Relaxed structures: amorphous SiO2/HfO2 with an oxide layer of 75% Cs and 25% B

Each slab has the added oxide between SiO2 below and HfO2 above. Learned potentials melted, quenched and relaxed it. DFT then relaxed only its middle, for up to 12 steps.

A slab (B2Cs6Hf24O102Si24), relaxed in r2SCAN:
158
Lattice="10.5 0 0 0 10.5 0 0 0 30" pbc="T T F"
O 0.847 8.879 5.153
O 0.932 1.259 5.369
O 0.265 6.257 5.48
O 2.784 7.264 5.496
Si 1.23 7.497 5.923
Si 0.783 10.255 6.004
O 1.045 3.868 6.074
O 8.918 4.305 6.142
O 5.348 8.243 6.106
O 4.71 5.647 6.233
Si 10.377 4.962 6.387
Si 4.135 7.156 6.352
Si 1.398 2.364 6.498
O 9.794 10.191 6.601
O 8.168 1.87 6.724
O 2.973 2.084 6.799
O 4.761 0.127 6.89
O 6.418 3.913 6.92
O 2.071 10.156 7.023
Si 7.937 3.423 7.097
O 7.31 9.97 7.105
Si 5.804 9.42 7.174
Si 8.584 0.428 7.348
Si 3.33 0.616 7.429
Si 5.347 4.935 7.549
O 1.03 7.616 7.553
O 0.608 2.029 7.879
O 10.328 5.417 7.949
O 3.703 7.353 7.911
O 4.253 4.157 8.458
O 5.888 6.121 8.571
O 8.192 3.64 8.671
Si 0.256 6.779 8.718
O 5.713 8.797 8.677
O 9.165 0.664 8.869
O 3.46 0.611 9.036
Si 4.938 7.411 8.968
Si 10.496 1.475 9.243
O 9.427 7.623 9.274
O 1.316 6.745 9.935
O 2.547 2.871 9.985
Si 3.952 3.717 10.017
O 1.081 0.658 10.123
Si 8.848 3.689 10.144
Si 2.587 1.255 10.21
O 10.069 2.64 10.246
O 4.395 7.255 10.419
O 9.564 5.083 10.552
O 5.041 2.697 10.698
Si 9.127 8.229 10.768
O 7.923 9.282 10.991
O 6.109 0.512 11.075
O 3.894 4.852 11.14
O 0.123 8.703 11.297
O 7.887 3.245 11.378
Si 1.343 7.555 11.357
O 3.352 0.896 11.571
Si 4.911 1.402 11.674
B 4.196 7.77 11.739
O 8.691 7.091 11.837
O 2.711 8.181 11.844
Si 6.529 9.633 11.824
O 5.18 8.821 11.925
Si 9.669 5.826 11.998
O 6.42 5.186 12.183
O 0.661 6.373 12.363
Si 4.795 5.266 12.456
Cs 9.633 0.934 12.744
Si 7.529 4.142 12.715
O 4.379 6.774 12.778
O 8.992 4.867 13.102
O 5.108 1.425 13.3
O 6.943 10.046 13.378
O 4.515 4.328 13.723
O 7.176 3.349 14.035
Si 5.671 0.127 14.341
O 4.643 9.564 14.822
Cs 2.359 6.499 14.915
Hf 5.337 2.975 15.026
O 6.194 1.139 15.507
O 3.457 2.603 15.617
Cs 8.625 5.472 16.151
Cs 2.308 10.417 16.304
Cs 8.851 0.705 16.608
O 5.415 3.986 16.757
O 0.669 7.793 16.765
Cs 5.399 7.711 17.086
Hf 3.293 3.654 17.249
O 1.359 4.073 17.198
O 3.963 5.314 18.427
O 9.085 9.064 18.408
O 9.084 2.872 18.453
O 3.808 2.335 18.61
Hf 0.17 7.859 18.556
O 3.902 9.808 18.67
O 6.486 2.295 18.792
O 7.012 5.779 18.772
O 9.952 5.794 18.766
Hf 0.27 3.836 18.865
Hf 5.767 4.205 19.02
O 6.562 9.326 19.078
Hf 5.534 0.505 19.237
O 0.998 1.826 19.209
O 1.013 9.762 19.181
O 1.866 7.378 19.726
B 0.694 0.514 19.909
O 1.891 4.163 20.122
Hf 8.247 9.441 20.144
Hf 8.15 2.396 20.201
Hf 8.452 5.694 20.187
Hf 3.167 5.882 20.232
Hf 2.842 9.24 20.209
Hf 2.744 2.27 20.353
O 9.795 0.543 20.49
O 7.166 0.67 20.587
O 7.124 4.07 20.568
O 9.193 7.593 20.644
O 9.656 4.033 20.715
O 4.447 4.147 20.679
O 4.216 7.577 20.713
O 4.319 0.714 20.772
O 1.774 0.514 20.91
O 3.188 2.346 22.358
O 8.435 2.344 22.354
O 3.183 5.838 22.36
O 8.432 5.838 22.361
O 3.186 9.337 22.361
O 8.434 9.335 22.359
O 5.712 2.339 22.55
O 0.46 2.341 22.554
O 0.458 5.84 22.563
O 5.709 5.838 22.557
O 0.46 9.337 22.557
O 5.71 9.338 22.554
Hf 4.598 0.589 22.843
Hf 9.848 0.589 22.841
Hf 4.594 4.088 22.842
Hf 9.845 4.089 22.847
Hf 4.595 7.587 22.844
Hf 9.845 7.589 22.85
Hf 1.932 2.34 23.942
Hf 7.182 2.34 23.938
Hf 1.931 5.838 23.946
Hf 7.18 5.837 23.945
Hf 1.931 9.337 23.945
Hf 7.18 9.337 23.942
O 3.225 0.591 24.313
O 8.474 0.591 24.308
O 3.223 4.088 24.316
O 8.474 4.088 24.318
O 3.223 7.588 24.315
O 8.472 7.589 24.32
O 0.785 0.59 24.368
O 6.035 0.591 24.367
O 0.783 4.087 24.373
O 6.033 4.088 24.367
O 0.782 7.591 24.377
O 6.032 7.589 24.37
